Relaxed structures from a DFT study of these cases:
- isopropoxodimethylaluminium adsorbed on a full inhibitor layer of (dimethylamino)trimethylsilane (bound by SiMe3(NMe2) → SiC5H14N* + ½ H2; 1.9 per nm²) on bare Ru(0001)
- the reaction AlMe2(OiPr) → AlMe(OiPr)* + Me* (AlMe2(OiPr) = isopropoxodimethylaluminium) at a full inhibitor layer of (dimethylamino)trimethylsilane (bound by SiMe3(NMe2) → SiC5H14N* + ½ H2; 1.9 per nm²) on bare Ru(0001)
- isopropoxodimethylaluminium adsorbed on a full inhibitor layer of (dimethylamino)trimethylsilane (bound by SiMe3(NMe2) → SiC5H14N* + ½ H2; 1.9 per nm²), less one molecule per cell, on bare Ru(0001)
- the reaction AlMe2(OiPr) → AlMe(OiPr)* + Me* (AlMe2(OiPr) = isopropoxodimethylaluminium) at a full inhibitor layer of (dimethylamino)trimethylsilane (bound by SiMe3(NMe2) → SiC5H14N* + ½ H2; 1.9 per nm²), less one molecule per cell, on bare Ru(0001)

They can include metastable forms and reference structures, such as a clean host or a free molecule. Learned potentials proposed many of the starting structures, and made any amorphous part.

A slab (AlC20H55N3ORu100Si3), relaxed in r2SCAN+rVV10 with the first 50 atoms held:
183
Lattice="13.485 0 0 -6.7425 11.6784 0 0 0 27.5" pbc="T T F"
Ru 0 1.557 6
Ru 2.697 1.557 6
Ru 5.394 1.557 6
Ru 8.091 1.557 6
Ru 10.788 1.557 6
Ru -1.349 3.893 6
Ru 1.348 3.893 6
Ru 4.045 3.893 6
Ru 6.742 3.893 6
Ru 9.439 3.893 6
Ru -2.697 6.229 6
Ru 0 6.229 6
Ru 2.697 6.229 6
Ru 5.394 6.229 6
Ru 8.091 6.229 6
Ru -4.046 8.564 6
Ru -1.349 8.564 6
Ru 1.348 8.564 6
Ru 4.045 8.564 6
Ru 6.742 8.564 6
Ru -5.394 10.9 6
Ru -2.697 10.9 6
Ru 0 10.9 6
Ru 2.697 10.9 6
Ru 5.394 10.9 6
Ru 1.348 0.779 8.126
Ru 4.045 0.779 8.126
Ru 6.742 0.779 8.126
Ru 9.439 0.779 8.126
Ru 12.136 0.779 8.126
Ru 0 3.114 8.126
Ru 2.697 3.114 8.126
Ru 5.394 3.114 8.126
Ru 8.091 3.114 8.126
Ru 10.788 3.114 8.126
Ru -1.349 5.45 8.126
Ru 1.348 5.45 8.126
Ru 4.045 5.45 8.126
Ru 6.742 5.45 8.126
Ru 9.439 5.45 8.126
Ru -2.697 7.786 8.126
Ru 0 7.786 8.126
Ru 2.697 7.786 8.126
Ru 5.394 7.786 8.126
Ru 8.091 7.786 8.126
Ru -4.046 10.121 8.126
Ru -1.349 10.121 8.126
Ru 1.348 10.121 8.126
Ru 4.045 10.121 8.126
Ru 6.742 10.121 8.126
Ru 9.443 3.889 10.248
Ru 5.39 6.227 10.248
Ru 8.09 6.228 10.235
Ru -4.061 8.548 10.232
Ru 4.042 8.564 10.243
Ru 6.74 8.559 10.239
Ru 0.002 1.569 10.252
Ru 2.69 1.566 10.267
Ru 5.394 1.563 10.253
Ru 8.089 1.561 10.257
Ru 10.787 1.558 10.255
Ru -1.339 3.893 10.259
Ru 1.347 3.892 10.263
Ru 4.051 3.9 10.251
Ru 6.74 3.89 10.251
Ru -2.69 6.226 10.262
Ru 0.006 6.225 10.252
Ru 2.697 6.227 10.257
Ru -1.348 8.558 10.251
Ru 1.345 8.575 10.265
Ru -5.398 10.915 10.251
Ru -2.689 10.89 10.255
Ru 0.006 10.883 10.259
Ru 2.689 10.891 10.253
Ru 5.389 10.905 10.253
Ru 12.124 0.75 12.283
Ru 1.352 0.758 12.345
Ru 4.053 0.788 12.281
Ru 6.747 0.816 12.282
Ru 9.464 0.798 12.293
Ru 2.734 3.142 12.328
Ru 5.42 3.114 12.294
Ru 8.091 3.107 12.298
Ru 10.757 3.128 12.293
Ru 6.743 5.443 12.303
Ru 9.463 5.413 12.29
Ru -1.351 5.461 12.288
Ru 1.365 5.484 12.29
Ru 4.052 5.475 12.299
Ru -2.716 7.778 12.322
Ru 0.006 7.763 12.309
Ru 2.717 7.757 12.294
Ru 5.381 7.795 12.289
Ru 8.107 7.79 12.34
Ru -4.065 10.086 12.283
Ru 4.081 10.116 12.287
Ru 6.705 10.12 12.279
Ru -1.347 10.162 12.342
Ru -0.015 3.12 12.392
Ru 1.378 10.137 12.404
C -4.315 8.43 14.094
H 3.122 3.761 14.324
H 6.94 6.094 14.252
H -3.273 8.033 14.312
H -4.218 9.551 14.258
C -1.42 10.73 14.413
C 1.498 0.565 14.472
H 5.42 0.137 14.603
H 9.52 0.323 14.565
H 9.64 5.688 14.585
H 0.143 7.469 14.554
H 11.265 2.961 14.679
N -0.102 3.109 14.681
N 1.516 10.297 14.685
H 2.485 0.175 14.767
H 7.797 0.697 14.844
H 12.117 1.407 14.83
H -0.996 5.02 14.81
H 3.555 9.748 14.845
H -2.387 10.443 14.847
H -5.99 11.524 14.832
H 0.776 5.031 14.878
H 2.424 8.384 14.891
H 5.819 8.2 15.015
C -1.35 2.46 15.134
C 1.859 11.677 15.09
C -0.117 4.49 15.203
H 7.195 4.557 15.163
C 2.578 9.416 15.219
Si 1.32 2.173 15.336
C 2.85 3.238 15.269
C 7.025 5.627 15.263
C -0.23 8.002 15.447
Si -0.109 9.865 15.377
H 3.716 2.621 15.531
H 6.468 9.772 15.452
H -1.273 7.703 15.581
C 9.424 5.619 15.667
Si 8.217 8.063 15.696
C 6.48 8.711 15.72
H 6.077 5.813 15.768
H 9.394 4.56 15.932
H 2.785 4.051 16.001
N 8.138 6.263 16.01
H 8.806 0.055 16.167
H -1.454 2.522 16.225
H -3.245 6.101 16.208
H -0.17 4.5 16.302
H 0.346 7.616 16.295
H 2.602 9.447 16.318
H 4.111 6.874 16.51
H 6.083 8.587 16.731
H -4.177 9.914 16.843
H 6.627 3.383 17.125
C -4.304 8.853 17.084
C 1 1.888 17.168
H -3.309 8.424 17.224
C -0.138 10.447 17.164
H 0.207 1.159 17.346
H -0.159 11.535 17.252
H 8.338 3.168 17.483
H 1.915 1.478 17.607
C 3.893 6.864 17.582
H -1.051 10.067 17.632
H 0.76 2.798 17.725
H 2.877 6.483 17.72
C 7.433 3.703 17.794
H 0.703 10.073 17.756
H 4.859 4.988 17.937
H 3.929 7.894 17.948
Al 7.687 5.664 17.959
H -4.837 8.783 18.033
O 6.198 6.545 18.171
C 4.905 6.014 18.343
H -3.314 6.202 18.622
H 7.184 3.306 18.787
C 9.193 6.186 19.115
H 9.066 7.157 19.599
C 4.564 5.949 19.825
H 9.276 5.446 19.92
H 3.567 5.532 19.99
H 4.598 6.954 20.254
H 5.289 5.33 20.355

A slab (AlC20H55N3ORu100Si3), relaxed in r2SCAN+rVV10 with the first 50 atoms held:
183
Lattice="13.485 0 0 -6.7425 11.6784 0 0 0 27.5" pbc="T T F"
Ru 0 1.557 6
Ru 2.697 1.557 6
Ru 5.394 1.557 6
Ru 8.091 1.557 6
Ru 10.788 1.557 6
Ru -1.349 3.893 6
Ru 1.348 3.893 6
Ru 4.045 3.893 6
Ru 6.742 3.893 6
Ru 9.439 3.893 6
Ru -2.697 6.229 6
Ru 0 6.229 6
Ru 2.697 6.229 6
Ru 5.394 6.229 6
Ru 8.091 6.229 6
Ru -4.046 8.564 6
Ru -1.349 8.564 6
Ru 1.348 8.564 6
Ru 4.045 8.564 6
Ru 6.742 8.564 6
Ru -5.394 10.9 6
Ru -2.697 10.9 6
Ru 0 10.9 6
Ru 2.697 10.9 6
Ru 5.394 10.9 6
Ru 1.348 0.779 8.126
Ru 4.045 0.779 8.126
Ru 6.742 0.779 8.126
Ru 9.439 0.779 8.126
Ru 12.136 0.779 8.126
Ru 0 3.114 8.126
Ru 2.697 3.114 8.126
Ru 5.394 3.114 8.126
Ru 8.091 3.114 8.126
Ru 10.788 3.114 8.126
Ru -1.349 5.45 8.126
Ru 1.348 5.45 8.126
Ru 4.045 5.45 8.126
Ru 6.742 5.45 8.126
Ru 9.439 5.45 8.126
Ru -2.697 7.786 8.126
Ru 0 7.786 8.126
Ru 2.697 7.786 8.126
Ru 5.394 7.786 8.126
Ru 8.091 7.786 8.126
Ru -4.046 10.121 8.126
Ru -1.349 10.121 8.126
Ru 1.348 10.121 8.126
Ru 4.045 10.121 8.126
Ru 6.742 10.121 8.126
Ru 2.697 1.565 10.239
Ru 5.394 1.567 10.248
Ru 8.092 1.56 10.246
Ru 6.74 3.893 10.242
Ru 0.001 6.227 10.248
Ru 5.392 6.229 10.247
Ru 8.083 6.234 10.245
Ru -4.062 8.557 10.227
Ru -1.346 8.558 10.239
Ru 4.043 8.563 10.247
Ru 2.691 10.896 10.249
Ru 5.384 10.894 10.243
Ru 0.009 1.571 10.255
Ru 10.782 1.564 10.253
Ru -1.34 3.892 10.258
Ru 1.349 3.886 10.264
Ru 4.041 3.893 10.258
Ru 9.438 3.888 10.259
Ru -2.693 6.224 10.256
Ru 2.696 6.226 10.259
Ru 1.342 8.571 10.264
Ru 6.741 8.554 10.256
Ru -5.382 10.913 10.259
Ru -2.695 10.887 10.259
Ru 0.007 10.883 10.254
Ru 12.134 0.749 12.292
Ru 1.301 0.772 12.341
Ru 4.027 0.78 12.292
Ru 6.716 0.796 12.299
Ru 9.443 0.807 12.287
Ru 2.716 3.118 12.3
Ru 5.385 3.144 12.3
Ru 8.091 3.116 12.293
Ru 10.757 3.123 12.294
Ru 4.042 5.448 12.308
Ru 6.727 5.445 12.293
Ru 9.443 5.42 12.296
Ru -1.336 5.48 12.287
Ru 1.353 5.47 12.298
Ru -2.703 7.781 12.315
Ru -0.005 7.764 12.298
Ru 2.71 7.766 12.293
Ru 5.387 7.776 12.302
Ru -4.043 10.089 12.325
Ru 4.055 10.087 12.275
Ru 6.729 10.127 12.289
Ru -1.313 10.178 12.338
Ru -0.006 3.149 12.409
Ru 8.106 7.785 12.361
Ru 1.403 10.109 12.411
C 0.07 0.268 14.056
C -4.215 8.438 14.066
C -1.085 11.462 14.08
H 12.414 0.456 14.165
H 6.354 0.709 14.173
H -3.173 7.999 14.249
H -4.049 9.566 14.238
H 4.724 0.183 14.529
H 9.653 5.589 14.483
H 6.907 10.926 14.487
N -0.12 3.119 14.736
N 1.535 10.245 14.718
H 3.35 11.32 14.706
H 8.641 0.668 14.754
H 11.349 2.42 14.795
H -1.936 4.181 14.75
H 7.901 5.357 14.807
H 2.976 2.224 14.881
H -0.681 7.973 14.875
H 3.231 9.008 14.94
H 1.643 4.268 14.994
H 5.976 5.141 15.004
H 0.141 5.198 14.967
H 6.121 7.299 15.006
H 1.692 8.139 14.976
H 5.321 2.796 15.117
H 3.629 4.726 15.106
C 2.342 11.415 15.129
C -1.529 3.253 15.168
H 6.219 9.036 15.235
Si 0.596 1.549 15.311
C 0.605 4.27 15.318
C 8.888 5.382 15.264
C 2.197 9.051 15.297
Si -0.172 10.397 15.313
C 2.409 1.738 15.68
H 9.114 4.395 15.674
Si 8.394 8.044 15.708
C 6.541 8.076 15.65
C -0.828 8.7 15.681
H 2.837 0.738 15.811
H -1.904 8.793 15.834
H 6.885 3.026 15.917
C 5.817 3.258 15.981
C 5.594 4.764 15.981
C 4.117 5.115 16.007
H 3.988 6.2 16.02
H -2.424 6.627 16.051
H 2.426 11.478 16.222
H -1.612 3.294 16.262
N 8.954 6.413 16.321
H 0.565 4.249 16.418
H 2.208 9.101 16.396
H 2.562 2.291 16.612
H -0.391 8.31 16.606
H -4.952 10.295 16.604
H 6.122 7.956 16.652
C -3.143 6.428 16.85
H 6.909 0.655 16.882
H 12.207 0.883 16.852
H 5.416 2.814 16.897
H 3.635 4.694 16.894
C -0.217 1.121 16.952
O 6.244 5.391 17.036
C -4.556 9.335 16.951
C -0.154 11.293 16.962
H -3.476 9.452 17.05
H -2.92 5.45 17.28
H 0.277 0.242 17.376
H -1.174 11.302 17.36
H 9.034 3.263 17.508
H -3.042 7.182 17.628
H -0.119 1.925 17.687
H 0.476 10.795 17.703
Al 7.761 5.587 17.827
H -4.975 9.143 17.94
C 8.695 3.91 18.324
H 7.98 3.309 18.9
H 9.553 4.068 18.986
H 6.999 7.776 19.032
C 7.652 6.929 19.261
H 8.619 7.336 19.577
H 7.226 6.449 20.15

A slab (C15H42N3Ru100Si3), relaxed in r2SCAN+rVV10 with the first 50 atoms held:
163
Lattice="13.485 0 0 -6.7425 11.6784 0 0 0 25" pbc="T T F"
Ru 0 1.557 6
Ru 2.697 1.557 6
Ru 5.394 1.557 6
Ru 8.091 1.557 6
Ru 10.788 1.557 6
Ru -1.349 3.893 6
Ru 1.348 3.893 6
Ru 4.045 3.893 6
Ru 6.742 3.893 6
Ru 9.439 3.893 6
Ru -2.697 6.229 6
Ru 0 6.229 6
Ru 2.697 6.229 6
Ru 5.394 6.229 6
Ru 8.091 6.229 6
Ru -4.046 8.564 6
Ru -1.349 8.564 6
Ru 1.348 8.564 6
Ru 4.045 8.564 6
Ru 6.742 8.564 6
Ru -5.394 10.9 6
Ru -2.697 10.9 6
Ru 0 10.9 6
Ru 2.697 10.9 6
Ru 5.394 10.9 6
Ru 1.348 0.779 8.126
Ru 4.045 0.779 8.126
Ru 6.742 0.779 8.126
Ru 9.439 0.779 8.126
Ru 12.136 0.779 8.126
Ru 0 3.114 8.126
Ru 2.697 3.114 8.126
Ru 5.394 3.114 8.126
Ru 8.091 3.114 8.126
Ru 10.788 3.114 8.126
Ru -1.349 5.45 8.126
Ru 1.348 5.45 8.126
Ru 4.045 5.45 8.126
Ru 6.742 5.45 8.126
Ru 9.439 5.45 8.126
Ru -2.697 7.786 8.126
Ru 0 7.786 8.126
Ru 2.697 7.786 8.126
Ru 5.394 7.786 8.126
Ru 8.091 7.786 8.126
Ru -4.046 10.121 8.126
Ru -1.349 10.121 8.126
Ru 1.348 10.121 8.126
Ru 4.045 10.121 8.126
Ru 6.742 10.121 8.126
Ru 2.697 1.566 10.24
Ru 5.394 1.566 10.247
Ru 8.092 1.56 10.247
Ru 6.741 3.894 10.242
Ru 0 6.227 10.25
Ru 5.393 6.229 10.247
Ru 8.087 6.233 10.244
Ru -4.061 8.557 10.225
Ru -1.347 8.557 10.238
Ru 4.043 8.564 10.247
Ru 2.69 10.896 10.25
Ru 5.384 10.895 10.244
Ru 0.009 1.571 10.255
Ru 10.782 1.565 10.254
Ru -1.34 3.891 10.259
Ru 1.35 3.888 10.263
Ru 4.042 3.894 10.256
Ru 9.44 3.889 10.259
Ru -2.695 6.223 10.262
Ru 2.696 6.228 10.257
Ru 1.342 8.571 10.264
Ru 6.741 8.556 10.256
Ru -5.384 10.913 10.256
Ru -2.695 10.889 10.255
Ru 0.007 10.883 10.253
Ru 1.303 0.77 12.338
Ru 4.029 0.779 12.29
Ru 6.716 0.797 12.301
Ru 9.444 0.806 12.287
Ru 12.133 0.753 12.296
Ru 2.723 3.121 12.298
Ru 8.086 3.11 12.292
Ru 10.761 3.118 12.295
Ru 5.388 3.152 12.3
Ru 4.048 5.446 12.307
Ru 6.727 5.445 12.289
Ru 9.442 5.412 12.315
Ru -1.337 5.478 12.29
Ru 1.355 5.474 12.296
Ru -2.708 7.783 12.32
Ru -0.008 7.764 12.297
Ru 2.711 7.766 12.294
Ru 5.385 7.775 12.302
Ru -4.047 10.096 12.321
Ru 4.053 10.09 12.277
Ru 6.726 10.13 12.29
Ru -1.316 10.175 12.331
Ru 0.008 3.149 12.405
Ru 8.1 7.787 12.357
Ru 1.398 10.107 12.411
C -4.218 8.496 14.023
C 0.07 0.257 14.058
C -1.11 11.459 14.07
H 12.421 0.47 14.176
H 6.336 0.7 14.175
H -3.175 8.067 14.229
H -4.081 9.629 14.216
H 4.697 0.182 14.512
H 9.419 5.194 14.456
H 6.893 10.911 14.486
N -0.013 3.124 14.734
N 1.495 10.224 14.725
H 3.314 11.292 14.735
H 8.611 0.644 14.78
H -1.791 4.256 14.769
H 3.065 2.117 14.906
H 11.436 2.507 14.851
H 0.364 5.19 14.934
H -0.728 7.945 14.881
H 1.818 4.182 14.954
H 7.714 5.294 14.988
H 6.176 7.027 15.018
H 1.64 8.117 14.966
H 3.183 8.978 14.954
C -1.405 3.324 15.195
H 6.107 8.767 15.204
C 2.304 11.387 15.151
Si 0.647 1.527 15.3
C 0.783 4.241 15.292
C 2.145 9.024 15.301
Si -0.219 10.375 15.299
C 8.74 5.28 15.358
C 6.549 7.858 15.623
Si 8.408 7.969 15.647
C 2.466 1.641 15.687
C -0.874 8.679 15.681
H 2.845 0.62 15.807
H -1.95 8.757 15.844
H 8.898 4.346 15.914
H -2.325 6.238 16.065
N 9.041 6.431 16.16
H 2.378 11.439 16.246
H -1.458 3.39 16.289
H 0.751 4.236 16.392
H 2.143 9.065 16.4
H 2.624 2.168 16.633
H 6.186 7.734 16.649
H -0.426 8.298 16.604
H -5.096 10.207 16.643
C -3.145 6.313 16.796
H 6.82 0.65 16.854
H 12.245 0.928 16.856
C -4.642 9.257 16.941
C -0.218 11.281 16.948
C -0.173 1.141 16.951
H -3.572 9.438 17.06
H -1.238 11.268 17.345
H 0.301 0.254 17.381
H -3.121 5.41 17.416
H -2.948 7.17 17.439
H -0.051 1.951 17.675
H 0.425 10.807 17.694
H -5.054 8.989 17.917

A slab (AlC20H55N3ORu100Si3), relaxed in r2SCAN+rVV10 with the first 50 atoms held:
183
Lattice="13.485 0 0 -6.7425 11.6784 0 0 0 27.5" pbc="T T F"
Ru 0 1.557 6
Ru 2.697 1.557 6
Ru 5.394 1.557 6
Ru 8.091 1.557 6
Ru 10.788 1.557 6
Ru -1.349 3.893 6
Ru 1.348 3.893 6
Ru 4.045 3.893 6
Ru 6.742 3.893 6
Ru 9.439 3.893 6
Ru -2.697 6.229 6
Ru 0 6.229 6
Ru 2.697 6.229 6
Ru 5.394 6.229 6
Ru 8.091 6.229 6
Ru -4.046 8.564 6
Ru -1.349 8.564 6
Ru 1.348 8.564 6
Ru 4.045 8.564 6
Ru 6.742 8.564 6
Ru -5.394 10.9 6
Ru -2.697 10.9 6
Ru 0 10.9 6
Ru 2.697 10.9 6
Ru 5.394 10.9 6
Ru 1.348 0.779 8.126
Ru 4.045 0.779 8.126
Ru 6.742 0.779 8.126
Ru 9.439 0.779 8.126
Ru 12.136 0.779 8.126
Ru 0 3.114 8.126
Ru 2.697 3.114 8.126
Ru 5.394 3.114 8.126
Ru 8.091 3.114 8.126
Ru 10.788 3.114 8.126
Ru -1.349 5.45 8.126
Ru 1.348 5.45 8.126
Ru 4.045 5.45 8.126
Ru 6.742 5.45 8.126
Ru 9.439 5.45 8.126
Ru -2.697 7.786 8.126
Ru 0 7.786 8.126
Ru 2.697 7.786 8.126
Ru 5.394 7.786 8.126
Ru 8.091 7.786 8.126
Ru -4.046 10.121 8.126
Ru -1.349 10.121 8.126
Ru 1.348 10.121 8.126
Ru 4.045 10.121 8.126
Ru 6.742 10.121 8.126
Ru 0.009 1.56 10.222
Ru 2.702 1.558 10.227
Ru -1.346 3.888 10.226
Ru 4.049 3.9 10.247
Ru 6.738 3.9 10.246
Ru -2.703 6.221 10.248
Ru -4.064 8.564 10.245
Ru -5.382 10.905 10.249
Ru 2.688 10.9 10.249
Ru 5.386 10.898 10.243
Ru 8.084 1.545 10.259
Ru 5.409 1.553 10.252
Ru 10.784 1.564 10.252
Ru 1.341 3.889 10.263
Ru 9.442 3.897 10.256
Ru 0.009 6.219 10.259
Ru 2.693 6.226 10.267
Ru 5.399 6.226 10.262
Ru 8.082 6.232 10.256
Ru -1.341 8.568 10.258
Ru 1.349 8.569 10.257
Ru 4.038 8.563 10.257
Ru 6.74 8.555 10.256
Ru -2.699 10.9 10.257
Ru 0.007 10.893 10.256
Ru 4.025 0.776 12.28
Ru 9.444 0.811 12.282
Ru 12.157 0.794 12.297
Ru -0.009 3.118 12.306
Ru 2.711 3.09 12.282
Ru 5.362 3.114 12.278
Ru 8.118 3.109 12.271
Ru 10.786 3.125 12.298
Ru 4.048 5.442 12.286
Ru 9.443 5.421 12.279
Ru -1.374 5.467 12.327
Ru -2.67 7.78 12.298
Ru -0.028 7.77 12.307
Ru 2.721 7.796 12.283
Ru 5.362 7.788 12.303
Ru 8.114 7.798 12.346
Ru -3.996 10.124 12.295
Ru -1.378 10.14 12.296
Ru 4.037 10.098 12.269
Ru 6.739 10.141 12.293
Ru 1.322 0.753 12.362
Ru 6.719 0.787 12.362
Ru 1.395 5.407 12.407
Ru 6.741 5.447 12.4
Ru 1.383 10.128 12.407
C -1.377 6.979 14.005
C 0.112 0.153 14.05
H 12.532 0.577 14.191
H 1.905 6.273 14.235
H 6.717 10.716 14.268
H -0.452 7.501 14.354
H -2.218 7.551 14.447
C 6.599 1.01 14.504
H 3.064 1.865 14.499
H -1.368 5.99 14.508
H 4.756 7.904 14.468
C 8.335 7.959 14.472
H 3.761 10.614 14.502
H 9.526 0.437 14.584
H 7.944 3.653 14.651
Al 0.433 3.823 14.656
N 6.791 5.426 14.707
H -1.702 9.747 14.691
N 1.67 10.303 14.717
H 5.579 1.306 14.793
H 7.263 1.812 14.845
H 10.31 3.462 14.84
H 8.879 5.14 14.838
H -4.186 7.569 14.822
H 2.721 8.482 14.835
H -5.162 9.019 14.752
H 5.539 3.739 14.865
H 4.692 5.296 14.889
C 1.555 5.494 14.956
C 2.884 11.09 14.977
C 7.954 4.637 15.136
C 5.585 4.77 15.236
H 1.007 8.362 15.23
H 3.246 3.432 15.297
C 1.887 8.984 15.338
H -3.781 11.087 15.32
H 11.137 2.009 15.36
C 2.915 2.405 15.443
Si 6.995 7.104 15.379
C 5.333 7.941 15.409
Si 0.246 11.164 15.449
H 2.471 5.246 15.498
H 0.88 6.038 15.625
C -1.176 9.981 15.628
Si 0.853 0.656 15.698
C 10.627 2.901 15.728
H 5.461 8.999 15.653
N 1.48 2.382 15.822
O -0.802 4.143 15.84
H -0.892 9.04 16.104
H 3.098 11.161 16.054
H 3.534 1.939 16.216
H 7.96 4.488 16.225
H 4.695 7.492 16.178
C -4.474 11.217 16.154
H 9.736 2.593 16.286
H 5.593 4.743 16.337
H -2.948 5.633 16.308
H -1.908 10.463 16.281
H 2.137 9.082 16.404
H -4.852 10.231 16.436
C -1.919 3.752 16.565
H 12.187 1.116 16.943
H 5.885 11.092 16.896
C 13.026 0.426 17.016
H -3.92 11.606 17.013
C -2.606 4.992 17.125
C 1.411 2.859 17.232
C 7.45 6.926 17.202
C 0.739 11.614 17.216
H 8.26 0.701 17.256
H 1.853 3.855 17.291
H -1.603 3.146 17.438
H 8.48 6.599 17.352
H 0.382 2.921 17.567
H 6.599 0.352 17.712
H 10.022 4.724 17.748
H -1.9 5.566 17.729
H 7.354 7.915 17.663
H 6.791 6.253 17.758
H 1.07 10.76 17.813
H 1.977 2.191 17.892
H -0.047 0.495 18.026

A slab (AlC20H55N3ORu100Si3), relaxed in r2SCAN+rVV10 with the first 50 atoms held:
183
Lattice="13.485 0 0 -6.7425 11.6784 0 0 0 27.5" pbc="T T F"
Ru 0 1.557 6
Ru 2.697 1.557 6
Ru 5.394 1.557 6
Ru 8.091 1.557 6
Ru 10.788 1.557 6
Ru -1.349 3.893 6
Ru 1.348 3.893 6
Ru 4.045 3.893 6
Ru 6.742 3.893 6
Ru 9.439 3.893 6
Ru -2.697 6.229 6
Ru 0 6.229 6
Ru 2.697 6.229 6
Ru 5.394 6.229 6
Ru 8.091 6.229 6
Ru -4.046 8.564 6
Ru -1.349 8.564 6
Ru 1.348 8.564 6
Ru 4.045 8.564 6
Ru 6.742 8.564 6
Ru -5.394 10.9 6
Ru -2.697 10.9 6
Ru 0 10.9 6
Ru 2.697 10.9 6
Ru 5.394 10.9 6
Ru 1.348 0.779 8.126
Ru 4.045 0.779 8.126
Ru 6.742 0.779 8.126
Ru 9.439 0.779 8.126
Ru 12.136 0.779 8.126
Ru 0 3.114 8.126
Ru 2.697 3.114 8.126
Ru 5.394 3.114 8.126
Ru 8.091 3.114 8.126
Ru 10.788 3.114 8.126
Ru -1.349 5.45 8.126
Ru 1.348 5.45 8.126
Ru 4.045 5.45 8.126
Ru 6.742 5.45 8.126
Ru 9.439 5.45 8.126
Ru -2.697 7.786 8.126
Ru 0 7.786 8.126
Ru 2.697 7.786 8.126
Ru 5.394 7.786 8.126
Ru 8.091 7.786 8.126
Ru -4.046 10.121 8.126
Ru -1.349 10.121 8.126
Ru 1.348 10.121 8.126
Ru 4.045 10.121 8.126
Ru 6.742 10.121 8.126
Ru 9.442 3.889 10.249
Ru 5.391 6.227 10.249
Ru 8.089 6.228 10.235
Ru -4.061 8.548 10.231
Ru 4.042 8.564 10.242
Ru 6.74 8.559 10.24
Ru 0.001 1.569 10.252
Ru 2.69 1.566 10.268
Ru 5.395 1.563 10.253
Ru 8.088 1.561 10.256
Ru 10.787 1.558 10.255
Ru -1.34 3.894 10.26
Ru 1.346 3.892 10.262
Ru 4.05 3.9 10.252
Ru 6.74 3.891 10.251
Ru -2.691 6.227 10.262
Ru 0.005 6.225 10.252
Ru 2.697 6.227 10.256
Ru -1.348 8.558 10.25
Ru 1.345 8.575 10.265
Ru -5.398 10.915 10.252
Ru -2.69 10.889 10.255
Ru 0.006 10.883 10.258
Ru 2.69 10.891 10.253
Ru 5.389 10.905 10.253
Ru 12.124 0.749 12.283
Ru 1.352 0.759 12.348
Ru 4.053 0.789 12.282
Ru 6.746 0.817 12.282
Ru 9.464 0.798 12.293
Ru 2.734 3.143 12.327
Ru 5.42 3.115 12.295
Ru 8.09 3.111 12.299
Ru 10.757 3.129 12.293
Ru 6.741 5.444 12.303
Ru 9.46 5.413 12.291
Ru -1.352 5.461 12.289
Ru 1.364 5.485 12.289
Ru 4.053 5.475 12.298
Ru -2.716 7.778 12.322
Ru 0.006 7.764 12.307
Ru 2.716 7.756 12.293
Ru 5.383 7.793 12.289
Ru 8.106 7.787 12.343
Ru -4.065 10.085 12.282
Ru 4.08 10.116 12.286
Ru 6.705 10.12 12.278
Ru -1.347 10.163 12.342
Ru -0.014 3.12 12.391
Ru 1.377 10.135 12.403
C -4.304 8.433 14.087
H -4.202 9.556 14.246
H 3.111 3.781 14.323
H 6.965 6.017 14.307
H -3.265 8.032 14.312
C -1.421 10.729 14.413
C 1.51 0.576 14.476
H 5.413 0.136 14.603
H 9.527 0.317 14.563
H 9.626 5.665 14.609
H 0.113 7.465 14.562
H 11.264 2.957 14.679
N -0.105 3.113 14.678
N 1.518 10.296 14.681
H 2.501 0.195 14.767
H 7.802 0.698 14.823
H 12.122 1.406 14.832
H -1.002 5.024 14.797
H 3.557 9.751 14.847
H -2.386 10.436 14.849
H -5.969 11.532 14.844
H 0.77 5.037 14.873
H 2.429 8.385 14.896
H 5.795 8.116 15.046
C 8.602 -0.001 15.081
C -1.349 2.461 15.134
C -0.123 4.495 15.196
C 2.58 9.418 15.22
H 6.448 9.735 15.21
Si 1.321 2.186 15.337
C 2.846 3.259 15.269
H 7.206 4.55 15.316
C 7.046 5.626 15.348
Si -0.108 9.868 15.378
H 3.715 2.648 15.531
C -0.232 8.007 15.461
H -1.274 7.715 15.621
C 6.471 8.731 15.646
C 9.449 5.654 15.699
Si 8.212 8.091 15.685
H 6.102 5.85 15.845
H 2.775 4.072 16
H 9.443 4.61 16.024
N 8.165 6.299 16.049
H 8.798 0.062 16.16
H -1.452 2.525 16.225
H -3.211 6.173 16.19
H -0.184 4.51 16.294
H 0.36 7.624 16.298
H 2.602 9.454 16.318
H 6.096 8.77 16.671
H -4.271 9.997 16.825
H 4.174 6.765 16.945
C -4.345 8.931 17.066
C 0.996 1.907 17.169
H -3.33 8.55 17.201
C -0.131 10.458 17.163
H -0.161 11.546 17.247
H 0.224 1.156 17.347
H 7.996 3.255 17.42
H 6.296 3.699 17.477
H 1.919 1.531 17.62
H -1.04 10.073 17.636
H 0.723 2.814 17.715
H 0.714 10.092 17.752
C 7.268 3.884 17.946
H 4.176 8.236 17.93
Al 7.794 5.794 18.029
C 4.096 7.146 17.967
H -4.878 8.833 18.013
O 6.462 6.882 18.303
H 3.108 6.888 18.359
H -3.169 5.561 18.624
H 5.065 5.482 18.897
C 5.201 6.576 18.851
H 7.207 3.478 18.963
C 9.456 6.096 19.043
H -3.727 7.136 19.184
H 9.313 5.679 20.047
H 5.237 8.213 20.247
C 5.107 7.128 20.267
H 4.141 6.899 20.723
H 5.895 6.704 20.892
